Relaxed surfaces of Sr3AlSb3 (Cmce)

Miller indices refer to the conventional cell with roughly a = 20.6 Å, b = 6.9 Å, c = 13.6 Å. A slab's termination, or an adsorbate's site, needn't be the most stable one. Unless it was free, the lattice is the bulk crystal's, which may come from another functional.

A (010) slab with H added as an adsorbate (12 Al, 1 H, 36 Sb and 36 Sr atoms, net moment 1 μB), relaxed in r2SCAN+rVV10 with the first 42 atoms held:
85
Lattice="13.5254 0 0 0 20.4186 0 0 0 25.7586" pbc="T T F"
Al 13.457 11.992 6.858
Al 6.831 18.636 6.858
Sr 2.022 0.012 7.691
Sb 1.41 10.215 7.685
Sr 4.741 10.197 7.691
Sb 5.353 20.413 7.685
Sb 11.77 13.555 7.789
Sr 8.393 13.68 7.847
Sr 11.895 16.948 7.847
Sb 8.519 17.073 7.789
Sb 8.446 3.333 8
Sr 11.714 3.659 8.016
Sr 8.574 6.55 8.016
Sb 11.842 6.876 8
Sb 8.103 10.231 8.327
Sb 12.185 20.397 8.327
Sb 1.757 3.229 8.424
Sb 5.005 6.98 8.424
Sb 5.101 13.499 8.39
Sb 1.661 17.129 8.39
Sr 5.223 3.599 8.502
Sr 1.54 6.61 8.502
Sr 8.828 0.271 8.584
Sr 11.46 9.939 8.584
Sr 1.843 13.848 8.769
Sr 4.92 16.78 8.769
Al 0.105 1.738 9.895
Al 6.658 8.471 9.895
Al 6.683 11.91 9.872
Al 0.079 18.718 9.872
Sr 1.878 10.238 11.164
Sb 8.399 13.535 11.245
Sb 11.889 17.093 11.245
Sr 4.885 20.39 11.164
Sr 8.594 3.645 11.283
Sr 11.694 6.564 11.283
Sr 11.758 13.731 11.29
Sr 8.53 16.897 11.29
Sb 11.962 3.173 11.445
Sb 8.326 7.037 11.445
Sb 5.213 10.266 11.394
Sb 1.549 20.362 11.394
Sb 5.189 3.176 11.832
Sb 1.571 7.028 11.836
Sr 1.826 3.635 11.948
Sb 11.979 10.269 11.87
Sb 8.313 20.365 11.851
Sr 4.93 6.546 11.959
Sb 1.647 13.519 12.01
Sr 5 13.749 11.967
Sr 1.762 16.903 12.017
Sb 5.136 17.109 11.999
Sr 8.64 10.25 12.098
Sr 11.656 20.375 12.113
Al 6.883 1.709 13.356
Al 13.406 8.479 13.366
Al 13.457 11.928 13.408
Al 6.85 18.722 13.405
Sr 8.609 13.888 14.494
Sr 11.768 16.907 14.536
Sr 4.647 9.921 14.642
Sr 2.004 0.165 14.651
Sr 8.312 6.604 14.744
Sb 8.512 3.241 14.824
Sr 11.962 3.469 14.758
Sb 11.768 6.942 14.831
Sb 11.858 13.528 14.85
Sb 8.416 17.135 14.871
Sb 5.421 20.417 14.931
Sb 1.318 10.223 14.954
Sb 1.756 3.344 15.267
Sr 5.043 3.579 15.285
Sr 1.735 6.593 15.278
Sb 5.02 6.815 15.268
Sr 1.604 13.852 15.407
Sr 5.013 16.979 15.391
Sb 1.643 17.193 15.435
Sb 5 13.542 15.45
Sb 12.177 20.306 15.459
Sr 8.884 0.001 15.561
Sb 8.153 10.159 15.55
Sr 11.487 10.207 15.556
Al 6.673 11.955 16.345
Al 0.094 18.711 16.881
H 0.088 18.657 18.468

A (010) slab with H added as an adsorbate (12 Al, 1 H, 36 Sb and 36 Sr atoms, net moment 1 μB), relaxed in r2SCAN+rVV10 with the first 42 atoms held:
85
Lattice="13.5254 0 0 0 20.4186 0 0 0 25.7586" pbc="T T F"
Al 13.457 11.992 6.858
Al 6.831 18.636 6.858
Sr 2.022 0.012 7.691
Sb 1.41 10.215 7.685
Sr 4.741 10.197 7.691
Sb 5.353 20.413 7.685
Sb 11.77 13.555 7.789
Sr 8.393 13.68 7.847
Sr 11.895 16.948 7.847
Sb 8.519 17.073 7.789
Sb 8.446 3.333 8
Sr 11.714 3.659 8.016
Sr 8.574 6.55 8.016
Sb 11.842 6.876 8
Sb 8.103 10.231 8.327
Sb 12.185 20.397 8.327
Sb 1.757 3.229 8.424
Sb 5.005 6.98 8.424
Sb 5.101 13.499 8.39
Sb 1.661 17.129 8.39
Sr 5.223 3.599 8.502
Sr 1.54 6.61 8.502
Sr 8.828 0.271 8.584
Sr 11.46 9.939 8.584
Sr 1.843 13.848 8.769
Sr 4.92 16.78 8.769
Al 0.105 1.738 9.895
Al 6.658 8.471 9.895
Al 6.683 11.91 9.872
Al 0.079 18.718 9.872
Sr 1.878 10.238 11.164
Sb 8.399 13.535 11.245
Sb 11.889 17.093 11.245
Sr 4.885 20.39 11.164
Sr 8.594 3.645 11.283
Sr 11.694 6.564 11.283
Sr 11.758 13.731 11.29
Sr 8.53 16.897 11.29
Sb 11.962 3.173 11.445
Sb 8.326 7.037 11.445
Sb 5.213 10.266 11.394
Sb 1.549 20.362 11.394
Sb 5.196 3.171 11.833
Sb 1.569 7.027 11.842
Sr 1.836 3.629 11.939
Sb 11.976 10.262 11.86
Sb 8.333 20.363 11.857
Sr 4.927 6.537 11.962
Sb 1.631 13.522 12.017
Sr 4.99 13.748 11.962
Sr 1.77 16.913 12.012
Sb 5.146 17.109 11.991
Sr 8.641 10.246 12.093
Sr 11.68 20.38 12.14
Al 6.897 1.711 13.353
Al 13.405 8.485 13.363
Al 13.449 11.904 13.404
Al 6.851 18.732 13.395
Sr 8.568 13.859 14.493
Sr 11.648 16.717 14.537
Sr 4.642 9.903 14.638
Sr 2.022 0.157 14.703
Sr 11.969 3.556 14.727
Sr 8.302 6.608 14.745
Sb 8.521 3.25 14.824
Sb 11.765 6.958 14.835
Sb 5.444 0.007 14.938
Sb 11.827 13.457 14.867
Sb 8.398 17.131 14.875
Sb 1.316 10.223 14.963
Sb 1.787 3.372 15.281
Sr 5.08 3.572 15.291
Sr 1.733 6.624 15.286
Sb 5.011 6.801 15.28
Sr 1.584 13.846 15.401
Sr 5.046 16.983 15.377
Sb 1.743 17.219 15.406
Sr 8.908 0.009 15.54
Sb 12.231 0.21 15.472
Sb 4.979 13.546 15.452
Sb 8.138 10.166 15.553
Sr 11.479 10.181 15.575
Al 6.637 11.943 16.35
Al 13.301 18.529 16.425
H 12.175 17.461 16.935

A (010) slab with H added as an adsorbate (12 Al, 1 H, 36 Sb and 36 Sr atoms, net moment 1 μB), relaxed in r2SCAN+rVV10 with the first 42 atoms held:
85
Lattice="13.5254 0 0 0 20.4186 0 0 0 25.7586" pbc="T T F"
Al 13.457 11.992 6.858
Al 6.831 18.636 6.858
Sr 2.022 0.012 7.691
Sb 1.41 10.215 7.685
Sr 4.741 10.197 7.691
Sb 5.353 20.413 7.685
Sb 11.77 13.555 7.789
Sr 8.393 13.68 7.847
Sr 11.895 16.948 7.847
Sb 8.519 17.073 7.789
Sb 8.446 3.333 8
Sr 11.714 3.659 8.016
Sr 8.574 6.55 8.016
Sb 11.842 6.876 8
Sb 8.103 10.231 8.327
Sb 12.185 20.397 8.327
Sb 1.757 3.229 8.424
Sb 5.005 6.98 8.424
Sb 5.101 13.499 8.39
Sb 1.661 17.129 8.39
Sr 5.223 3.599 8.502
Sr 1.54 6.61 8.502
Sr 8.828 0.271 8.584
Sr 11.46 9.939 8.584
Sr 1.843 13.848 8.769
Sr 4.92 16.78 8.769
Al 0.105 1.738 9.895
Al 6.658 8.471 9.895
Al 6.683 11.91 9.872
Al 0.079 18.718 9.872
Sr 1.878 10.238 11.164
Sb 8.399 13.535 11.245
Sb 11.889 17.093 11.245
Sr 4.885 20.39 11.164
Sr 8.594 3.645 11.283
Sr 11.694 6.564 11.283
Sr 11.758 13.731 11.29
Sr 8.53 16.897 11.29
Sb 11.962 3.173 11.445
Sb 8.326 7.037 11.445
Sb 5.213 10.266 11.394
Sb 1.549 20.362 11.394
Sb 5.181 3.176 11.843
Sb 1.571 7.036 11.833
Sb 8.296 20.364 11.841
Sr 1.822 3.656 11.936
Sb 11.969 10.262 11.86
Sr 4.929 6.555 11.962
Sb 1.643 13.499 11.997
Sr 4.997 13.75 11.962
Sr 1.751 16.885 12.002
Sb 5.13 17.111 12.002
Sr 8.636 10.25 12.098
Sr 11.637 20.369 12.08
Al 6.888 1.717 13.357
Al 13.396 8.483 13.356
Al 13.438 11.919 13.393
Al 6.851 18.713 13.403
Sr 8.609 13.886 14.488
Sr 4.65 9.944 14.633
Sr 11.804 16.936 14.594
Sr 2.145 0.325 14.683
Sr 8.329 6.607 14.739
Sb 8.529 3.246 14.818
Sr 11.985 3.486 14.753
Sb 11.773 6.949 14.832
Sb 11.845 13.515 14.847
Sb 1.313 10.224 14.946
Sb 8.414 17.124 14.87
Sb 5.467 0.002 14.96
Sb 1.79 3.449 15.268
Sr 5.082 3.62 15.295
Sr 1.748 6.667 15.286
Sb 5.038 6.847 15.274
Sr 1.604 13.766 15.392
Sb 1.645 17.04 15.375
Sr 5.018 16.967 15.392
Sb 12.118 20.332 15.391
Sb 5.006 13.535 15.451
Sr 8.874 20.412 15.534
Sb 8.149 10.15 15.551
Sr 11.481 10.207 15.557
Al 6.682 11.953 16.353
Al 0.422 18.97 16.534
H 1.503 19.96 17.219

A (010) slab with H added as an adsorbate (12 Al, 1 H, 36 Sb and 36 Sr atoms, net moment 1 μB), relaxed in r2SCAN+rVV10 with the first 42 atoms held:
85
Lattice="13.5254 0 0 0 20.4186 0 0 0 25.7586" pbc="T T F"
Al 13.457 11.992 6.858
Al 6.831 18.636 6.858
Sr 2.022 0.012 7.691
Sb 1.41 10.215 7.685
Sr 4.741 10.197 7.691
Sb 5.353 20.413 7.685
Sb 11.77 13.555 7.789
Sr 8.393 13.68 7.847
Sr 11.895 16.948 7.847
Sb 8.519 17.073 7.789
Sb 8.446 3.333 8
Sr 11.714 3.659 8.016
Sr 8.574 6.55 8.016
Sb 11.842 6.876 8
Sb 8.103 10.231 8.327
Sb 12.185 20.397 8.327
Sb 1.757 3.229 8.424
Sb 5.005 6.98 8.424
Sb 5.101 13.499 8.39
Sb 1.661 17.129 8.39
Sr 5.223 3.599 8.502
Sr 1.54 6.61 8.502
Sr 8.828 0.271 8.584
Sr 11.46 9.939 8.584
Sr 1.843 13.848 8.769
Sr 4.92 16.78 8.769
Al 0.105 1.738 9.895
Al 6.658 8.471 9.895
Al 6.683 11.91 9.872
Al 0.079 18.718 9.872
Sr 1.878 10.238 11.164
Sb 8.399 13.535 11.245
Sb 11.889 17.093 11.245
Sr 4.885 20.39 11.164
Sr 8.594 3.645 11.283
Sr 11.694 6.564 11.283
Sr 11.758 13.731 11.29
Sr 8.53 16.897 11.29
Sb 11.962 3.173 11.445
Sb 8.326 7.037 11.445
Sb 5.213 10.266 11.394
Sb 1.549 20.362 11.394
Sb 1.577 7.021 11.818
Sb 5.135 3.182 11.888
Sr 1.792 3.663 11.888
Sb 11.981 10.26 11.88
Sb 8.298 20.385 11.851
Sr 4.945 6.568 11.983
Sb 1.651 13.517 11.997
Sr 5.007 13.747 11.975
Sr 1.769 16.886 11.998
Sb 5.14 17.116 11.999
Sr 8.64 10.252 12.097
Sr 11.64 20.37 12.087
Al 6.865 1.719 13.375
Al 13.419 8.466 13.362
Al 13.468 11.928 13.4
Al 6.852 18.729 13.407
Sr 8.639 13.886 14.49
Sr 2.033 0.084 14.648
Sr 11.782 16.902 14.554
Sr 11.937 3.457 14.73
Sr 4.719 9.962 14.672
Sb 8.521 3.255 14.825
Sr 8.351 6.644 14.756
Sb 11.829 6.92 14.859
Sb 1.36 10.226 14.921
Sb 11.885 13.527 14.852
Sb 8.434 17.141 14.856
Sb 5.434 -0.002 14.956
Sb 1.815 3.337 15.22
Sr 1.861 6.671 15.222
Sr 5.149 3.684 15.334
Sb 5.105 6.881 15.27
Sr 1.635 13.832 15.394
Sr 5.044 16.965 15.389
Sb 1.678 17.167 15.429
Sb 12.187 20.323 15.425
Sr 8.897 0.008 15.54
Sb 5.025 13.552 15.468
Sb 8.21 10.223 15.562
Sr 11.531 10.201 15.561
Al 6.725 11.999 16.381
H 0.627 3.148 16.451
Al 0.087 18.699 16.873

A (010) slab with H added as an adsorbate (12 Al, 1 H, 36 Sb and 36 Sr atoms, net moment 1 μB), relaxed in r2SCAN+rVV10 with the first 42 atoms held:
85
Lattice="13.5254 0 0 0 20.4186 0 0 0 25.7586" pbc="T T F"
Al 13.457 11.992 6.858
Al 6.831 18.636 6.858
Sr 2.022 0.012 7.691
Sb 1.41 10.215 7.685
Sr 4.741 10.197 7.691
Sb 5.353 20.413 7.685
Sb 11.77 13.555 7.789
Sr 8.393 13.68 7.847
Sr 11.895 16.948 7.847
Sb 8.519 17.073 7.789
Sb 8.446 3.333 8
Sr 11.714 3.659 8.016
Sr 8.574 6.55 8.016
Sb 11.842 6.876 8
Sb 8.103 10.231 8.327
Sb 12.185 20.397 8.327
Sb 1.757 3.229 8.424
Sb 5.005 6.98 8.424
Sb 5.101 13.499 8.39
Sb 1.661 17.129 8.39
Sr 5.223 3.599 8.502
Sr 1.54 6.61 8.502
Sr 8.828 0.271 8.584
Sr 11.46 9.939 8.584
Sr 1.843 13.848 8.769
Sr 4.92 16.78 8.769
Al 0.105 1.738 9.895
Al 6.658 8.471 9.895
Al 6.683 11.91 9.872
Al 0.079 18.718 9.872
Sr 1.878 10.238 11.164
Sb 8.399 13.535 11.245
Sb 11.889 17.093 11.245
Sr 4.885 20.39 11.164
Sr 8.594 3.645 11.283
Sr 11.694 6.564 11.283
Sr 11.758 13.731 11.29
Sr 8.53 16.897 11.29
Sb 11.962 3.173 11.445
Sb 8.326 7.037 11.445
Sb 5.213 10.266 11.394
Sb 1.549 20.362 11.394
Sb 5.184 3.18 11.814
Sb 1.561 7.023 11.814
Sb 8.301 20.358 11.849
Sr 1.855 3.666 11.889
Sb 11.974 10.269 11.865
Sr 4.939 6.571 11.97
Sb 1.644 13.515 12.002
Sr 4.999 13.741 11.971
Sr 1.762 16.888 12.004
Sb 5.131 17.103 11.991
Sr 8.638 10.249 12.097
Sr 11.638 20.37 12.089
Al 6.872 1.699 13.342
Al 13.391 8.482 13.354
Al 13.457 11.923 13.4
Al 6.834 18.712 13.401
H 0.923 2.546 14.018
Sr 8.616 13.878 14.491
Sr 11.75 16.888 14.55
Sr 1.975 0.092 14.695
Sr 4.689 9.921 14.674
Sb 8.476 3.243 14.826
Sr 11.865 3.461 14.765
Sr 8.293 6.628 14.761
Sb 11.782 6.931 14.832
Sb 1.335 10.216 14.928
Sb 11.865 13.517 14.853
Sb 8.399 17.128 14.871
Sb 5.39 20.416 14.91
Sr 5.057 3.628 15.186
Sr 1.781 6.634 15.178
Sb 5.027 6.827 15.281
Sb 1.666 3.284 15.428
Sr 1.614 13.827 15.397
Sr 5.014 16.954 15.381
Sb 1.65 17.159 15.441
Sb 12.132 20.291 15.436
Sb 5 13.534 15.458
Sb 8.181 10.198 15.557
Sr 11.504 10.199 15.563
Sr 8.853 20.414 15.551
Al 6.693 11.977 16.367
Al 0.037 18.673 16.884

A (010) slab (12 Al, 36 Sb and 36 Sr atoms), relaxed in r2SCAN+rVV10 with the first 42 atoms held:
84
Lattice="13.5254 0 0 0 20.4186 0 0 0 25.7586" pbc="T T F"
Al 13.457 11.992 6.858
Al 6.831 18.636 6.858
Sr 2.022 0.012 7.691
Sb 1.41 10.215 7.685
Sr 4.741 10.197 7.691
Sb 5.353 20.413 7.685
Sb 11.77 13.555 7.789
Sr 8.393 13.68 7.847
Sr 11.895 16.948 7.847
Sb 8.519 17.073 7.789
Sb 8.446 3.333 8
Sr 11.714 3.659 8.016
Sr 8.574 6.55 8.016
Sb 11.842 6.876 8
Sb 8.103 10.231 8.327
Sb 12.185 20.397 8.327
Sb 1.757 3.229 8.424
Sb 5.005 6.98 8.424
Sb 5.101 13.499 8.39
Sb 1.661 17.129 8.39
Sr 5.223 3.599 8.502
Sr 1.54 6.61 8.502
Sr 8.828 0.271 8.584
Sr 11.46 9.939 8.584
Sr 1.843 13.848 8.769
Sr 4.92 16.78 8.769
Al 0.105 1.738 9.895
Al 6.658 8.471 9.895
Al 6.683 11.91 9.872
Al 0.079 18.718 9.872
Sr 1.878 10.238 11.164
Sb 8.399 13.535 11.245
Sb 11.889 17.093 11.245
Sr 4.885 20.39 11.164
Sr 8.594 3.645 11.283
Sr 11.694 6.564 11.283
Sr 11.758 13.731 11.29
Sr 8.53 16.897 11.29
Sb 11.962 3.173 11.445
Sb 8.326 7.037 11.445
Sb 5.213 10.266 11.394
Sb 1.549 20.362 11.394
Sb 5.197 3.171 11.815
Sb 1.565 7.037 11.815
Sb 11.976 10.266 11.865
Sb 8.31 20.362 11.864
Sr 1.831 3.646 11.978
Sr 4.932 6.562 11.978
Sb 1.637 13.534 12.014
Sr 4.995 13.729 11.971
Sr 1.768 16.898 11.964
Sb 5.127 17.094 12.016
Sr 8.638 10.238 12.1
Sr 11.648 20.389 12.094
Al 6.867 1.737 13.365
Al 13.421 8.473 13.366
Al 13.445 11.908 13.388
Al 6.843 18.719 13.389
Sr 8.608 13.849 14.487
Sr 11.679 16.777 14.483
Sr 2.069 0.267 14.673
Sr 4.697 9.938 14.674
Sb 8.518 3.228 14.835
Sr 11.98 3.611 14.752
Sr 8.304 6.608 14.755
Sb 11.771 6.984 14.838
Sb 1.342 10.233 14.934
Sb 11.864 13.499 14.865
Sb 8.425 17.129 14.867
Sb 5.424 20.396 14.938
Sr 4.948 3.66 15.241
Sr 1.811 6.549 15.241
Sb 1.675 3.328 15.262
Sb 5.08 6.877 15.26
Sr 1.63 13.684 15.407
Sr 5.14 16.939 15.411
Sb 5.003 13.548 15.471
Sb 1.765 17.085 15.458
Sr 8.783 0.013 15.574
Sb 8.177 10.214 15.576
Sr 11.506 10.199 15.573
Sb 12.119 20.409 15.563
Al 6.698 11.992 16.399
Al 0.061 18.625 16.396

A (010) slab (12 Al, 36 Sb and 36 Sr atoms), relaxed in HSE06+D4 with the first 42 atoms held:
84
Lattice="13.5254 0 0 0 20.4186 0 0 0 25.7586" pbc="T T F"
Al 13.457 11.992 6.858
Al 6.831 18.636 6.858
Sr 2.022 0.012 7.691
Sb 1.41 10.215 7.685
Sr 4.741 10.197 7.691
Sb 5.353 20.413 7.685
Sb 11.77 13.555 7.789
Sr 8.393 13.68 7.847
Sr 11.895 16.948 7.847
Sb 8.519 17.073 7.789
Sb 8.446 3.333 8
Sr 11.714 3.659 8.016
Sr 8.574 6.55 8.016
Sb 11.842 6.876 8
Sb 8.103 10.231 8.327
Sb 12.185 20.397 8.327
Sb 1.757 3.229 8.424
Sb 5.005 6.98 8.424
Sb 5.101 13.499 8.39
Sb 1.661 17.129 8.39
Sr 5.223 3.599 8.502
Sr 1.54 6.61 8.502
Sr 8.828 0.271 8.584
Sr 11.46 9.939 8.584
Sr 1.843 13.848 8.769
Sr 4.92 16.78 8.769
Al 0.105 1.738 9.895
Al 6.658 8.471 9.895
Al 6.683 11.91 9.872
Al 0.079 18.718 9.872
Sr 1.878 10.238 11.164
Sb 8.399 13.535 11.245
Sb 11.889 17.093 11.245
Sr 4.885 20.39 11.164
Sr 8.594 3.645 11.283
Sr 11.694 6.564 11.283
Sr 11.758 13.731 11.29
Sr 8.53 16.897 11.29
Sb 11.962 3.173 11.445
Sb 8.326 7.037 11.445
Sb 5.213 10.266 11.394
Sb 1.549 20.362 11.394
Sb 5.193 3.152 11.791
Sb 1.57 7.057 11.791
Sb 11.973 10.272 11.842
Sb 8.315 20.356 11.842
Sr 1.828 3.669 11.94
Sr 4.934 6.54 11.94
Sr 4.994 13.736 11.939
Sr 1.769 16.892 11.939
Sb 1.63 13.531 11.99
Sb 5.132 17.097 11.99
Sr 8.638 10.238 12.088
Sr 11.65 20.39 12.088
Al 6.867 1.723 13.324
Al 13.421 8.486 13.324
Al 13.445 11.91 13.345
Al 6.843 18.718 13.345
Sr 8.611 13.867 14.453
Sr 11.677 16.761 14.453
Sr 2.078 0.297 14.629
Sr 4.685 9.912 14.629
Sr 11.994 3.623 14.722
Sr 8.294 6.586 14.722
Sb 8.522 3.207 14.78
Sb 11.767 7.002 14.78
Sb 11.865 13.486 14.825
Sb 8.423 17.142 14.825
Sb 1.34 10.242 14.881
Sb 5.422 20.386 14.881
Sb 1.678 3.335 15.203
Sr 4.944 3.673 15.188
Sr 1.819 6.537 15.188
Sb 5.085 6.875 15.203
Sb 4.979 13.551 15.4
Sr 1.618 13.694 15.35
Sr 5.145 16.934 15.35
Sb 1.784 17.077 15.4
Sr 8.778 0.009 15.516
Sb 8.189 10.244 15.536
Sr 11.51 10.2 15.516
Sb 12.099 20.384 15.536
Al 6.67 11.997 16.302
Al 0.093 18.631 16.302

A (010) slab with H added as an adsorbate (12 Al, 1 H, 36 Sb and 36 Sr atoms, net moment 1 μB), relaxed in HSE06+D4 with the first 42 atoms held:
85
Lattice="13.5254 0 0 0 20.4186 0 0 0 25.7586" pbc="T T F"
Al 13.457 11.992 6.858
Al 6.831 18.636 6.858
Sr 2.022 0.012 7.691
Sb 1.41 10.215 7.685
Sr 4.741 10.197 7.691
Sb 5.353 20.413 7.685
Sb 11.77 13.555 7.789
Sr 8.393 13.68 7.847
Sr 11.895 16.948 7.847
Sb 8.519 17.073 7.789
Sb 8.446 3.333 8
Sr 11.714 3.659 8.016
Sr 8.574 6.55 8.016
Sb 11.842 6.876 8
Sb 8.103 10.231 8.327
Sb 12.185 20.397 8.327
Sb 1.757 3.229 8.424
Sb 5.005 6.98 8.424
Sb 5.101 13.499 8.39
Sb 1.661 17.129 8.39
Sr 5.223 3.599 8.502
Sr 1.54 6.61 8.502
Sr 8.828 0.271 8.584
Sr 11.46 9.939 8.584
Sr 1.843 13.848 8.769
Sr 4.92 16.78 8.769
Al 0.105 1.738 9.895
Al 6.658 8.471 9.895
Al 6.683 11.91 9.872
Al 0.079 18.718 9.872
Sr 1.878 10.238 11.164
Sb 8.399 13.535 11.245
Sb 11.889 17.093 11.245
Sr 4.885 20.39 11.164
Sr 8.594 3.645 11.283
Sr 11.694 6.564 11.283
Sr 11.758 13.731 11.29
Sr 8.53 16.897 11.29
Sb 11.962 3.173 11.445
Sb 8.326 7.037 11.445
Sb 5.213 10.266 11.394
Sb 1.549 20.362 11.394
Sb 5.172 3.15 11.822
Sb 1.577 7.046 11.82
Sb 8.327 20.366 11.843
Sr 1.817 3.664 11.89
Sr 4.933 6.511 11.922
Sb 11.979 10.278 11.861
Sb 1.636 13.524 11.998
Sr 4.991 13.73 11.974
Sr 1.757 16.913 11.988
Sb 5.131 17.121 11.999
Sr 8.637 10.241 12.112
Sr 11.678 20.385 12.097
Al 6.887 1.698 13.315
Al 13.404 8.492 13.33
Al 13.462 11.929 13.384
Al 6.858 18.726 13.381
Sr 8.634 13.922 14.521
Sr 11.803 16.915 14.532
Sr 2.047 0.17 14.59
Sr 4.621 9.843 14.615
Sr 11.952 3.499 14.714
Sr 8.295 6.574 14.723
Sb 8.514 3.233 14.769
Sb 11.771 6.953 14.783
Sb 11.871 13.515 14.835
Sb 5.443 0.001 14.899
Sb 1.317 10.224 14.914
Sb 8.426 17.164 14.859
Sb 1.773 3.345 15.211
Sr 1.726 6.593 15.228
Sb 5.002 6.766 15.216
Sr 5.074 3.562 15.255
Sb 4.983 13.547 15.424
Sr 1.596 13.881 15.371
Sr 5.029 16.994 15.374
Sb 1.662 17.217 15.386
Sb 12.213 20.327 15.416
Sr 8.918 0.013 15.5
Sb 8.169 10.149 15.537
Sr 11.508 10.2 15.539
Al 6.649 11.931 16.23
Al 0.137 18.745 16.83
H 0.167 18.72 18.419
